Relaxed structures: P63/mmc VP(10-10) on F-43m ZnTe(100)

2 cells of VP(10-10) on 2 of ZnTe(100), with [1-210] along [001]; the film is strained by −1.8% and −3.0% in the plane and +2.1% along its normal. The learned potential PET-MAD placed the film on the substrate, for up to three pairs of terminations. DFT then relaxed up to 6 Å on each side of the interface, with the rest of the substrate held and the rest of the film rigid, and the same atoms of each slab alone.

The interface (20 P, 12 Te, 20 V and 12 Zn atoms), relaxed in r2SCAN+rVV10:
64
Lattice="4.303 4.303 0 -4.303 4.303 0 0 0 46.08" pbc="T T F"
Te 0.006 6.438 6.945
Zn -1.569 6.461 8.872
Zn 1.576 6.464 8.877
Te -2.152 4.312 10.267
Te 2.153 4.307 10.265
Zn 0 0.021 11.806
Zn 0.001 4.281 11.803
Te 0 2.151 13.317
Te 0 6.455 13.317
Zn -2.151 2.151 14.839
Zn 2.151 2.151 14.839
Te -2.151 4.303 16.36
Te 2.151 4.303 16.36
Zn 0 0 17.881
Zn 0 4.303 17.881
Te 0 2.151 19.403
Te 0 6.455 19.403
Zn 2.116 2.201 20.915
Zn 2.187 6.401 20.915
Te -2.152 4.301 22.343
Te 2.15 4.301 22.51
Zn -0.094 4.588 23.97
Zn 0.092 8.313 23.969
Te -0.002 2.147 24.961
P -0.977 5.407 26.037
P 0.969 7.49 26.037
V -1.157 3.235 27.154
V -3.153 5.359 27.154
V 1.044 5.392 27.261
V -1.052 7.504 27.262
P 1.062 3.223 28.032
P 3.234 5.37 28.032
P -2.155 4.296 28.969
P -0.004 6.448 28.98
V -2.14 2.145 29.884
V 2.132 2.145 29.884
V 0.001 4.287 29.897
V 4.294 4.305 29.896
P -0.004 2.144 30.85
P 2.148 4.296 30.852
P -1.08 5.372 31.727
P 1.071 7.523 31.727
V -1.08 3.221 32.677
V -3.232 5.372 32.679
V 1.072 5.372 32.677
V -1.081 7.523 32.679
P 1.071 3.22 33.628
P 3.222 5.372 33.628
P -2.155 4.296 34.486
P -0.003 6.447 34.486
V -0.017 4.309 35.43
V -2.143 6.434 35.432
V 2.135 6.46 35.43
V 0.008 8.585 35.432
P -0.002 2.144 36.316
P 2.149 4.295 36.316
P -1.079 5.371 37.333
P 1.073 7.522 37.333
V 1.009 1.131 38.088
V -1.015 3.155 38.087
V 3.16 3.282 38.088
V 1.137 5.306 38.087
P 1.074 3.22 39.214
P 3.226 5.372 39.214

The strained slab of P63/mmc VP(10-10) alone (20 P and 20 V atoms), relaxed in r2SCAN+rVV10:
40
Lattice="4.303 4.303 0 -4.303 4.303 0 0 0 26.88" pbc="T T F"
P -1.083 5.368 6.907
P 1.068 7.519 6.907
V -1.127 3.261 7.978
V -3.19 5.324 7.978
V 1.024 5.412 7.978
V -1.039 7.475 7.978
P 1.068 3.216 8.784
P 3.22 5.368 8.784
P -2.159 4.292 9.737
P -0.007 6.444 9.737
V 2.135 2.15 10.663
V 0.002 4.283 10.663
V 4.286 4.302 10.663
V 2.154 6.434 10.663
P -0.007 2.14 11.613
P 2.144 4.292 11.613
P -1.083 5.368 12.49
P 1.068 7.519 12.49
V -1.083 3.217 13.439
V -3.235 5.368 13.441
V 1.069 5.369 13.439
V -1.084 7.519 13.441
P 1.068 3.217 14.391
P 3.219 5.368 14.391
P -2.158 4.292 15.248
P -0.006 6.444 15.248
V -0.02 4.305 16.193
V -2.146 6.43 16.194
V 2.131 6.456 16.193
V 0.005 8.581 16.194
P -0.006 2.14 17.079
P 2.146 4.291 17.079
P -1.082 5.367 18.095
P 1.069 7.518 18.095
V -1.018 3.151 18.849
V 1.133 5.303 18.849
V 1.006 1.127 18.851
V 3.157 3.279 18.851
P 1.071 3.217 19.976
P 3.222 5.368 19.976

The interface (20 P, 12 Te, 20 V and 12 Zn atoms), relaxed in r2SCAN+rVV10:
64
Lattice="4.303 4.303 0 -4.303 4.303 0 0 0 44.8" pbc="T T F"
Zn -0.003 0.005 6.965
Te 0.002 2.439 7.012
Te 0.004 6.177 7.009
Zn -2.15 2.154 8.603
Zn -2.147 6.455 8.601
Te -2.165 4.304 10.139
Te 2.165 4.303 10.139
Zn 0 0 11.664
Zn 0 4.303 11.664
Te 0 2.151 13.185
Te 0 6.455 13.185
Zn -2.151 2.151 14.707
Zn 2.151 2.151 14.707
Te -2.151 4.303 16.228
Te 2.151 4.303 16.228
Zn 0 0 17.749
Zn 0 4.303 17.749
Te 0.02 2.17 19.245
Te -0.031 6.444 19.266
Zn 2.166 6.341 20.718
Zn 2.122 2.292 20.829
Te -2.319 4.265 22.099
Te 2.386 4.381 22.464
Zn -0.022 4.765 23.133
P -2.955 4.03 24.883
P -0.853 6.123 24.882
V 3.513 3.978 25.85
V 1.278 6.193 25.91
V 1.351 1.805 25.954
V -0.871 4.02 26.006
P -0.843 1.831 26.743
P 1.335 4.008 26.725
P -1.918 5.082 27.718
P 0.239 7.239 27.66
V 0.224 0.779 28.617
V -1.909 2.912 28.611
V 2.388 2.942 28.618
V 0.256 5.077 28.607
P 0.241 2.929 29.566
P 2.391 5.078 29.567
P -2.988 4.002 30.444
P -0.836 6.154 30.444
V 1.315 1.851 31.395
V -0.836 4.003 31.393
V 3.466 4.002 31.395
V 1.316 6.154 31.393
P -0.837 1.851 32.344
P 1.315 4.003 32.344
P -1.911 5.078 33.202
P 0.241 7.229 33.202
V 0.252 0.761 34.148
V -1.925 2.939 34.146
V 2.404 2.913 34.148
V 0.227 5.091 34.146
P 0.242 2.926 35.032
P 2.393 5.077 35.032
P -2.986 4.001 36.049
P -0.835 6.153 36.049
V 1.253 1.913 36.804
V -0.771 3.937 36.803
V 3.404 4.064 36.804
V 1.38 6.089 36.803
P -0.834 1.851 37.93
P 1.318 4.003 37.93
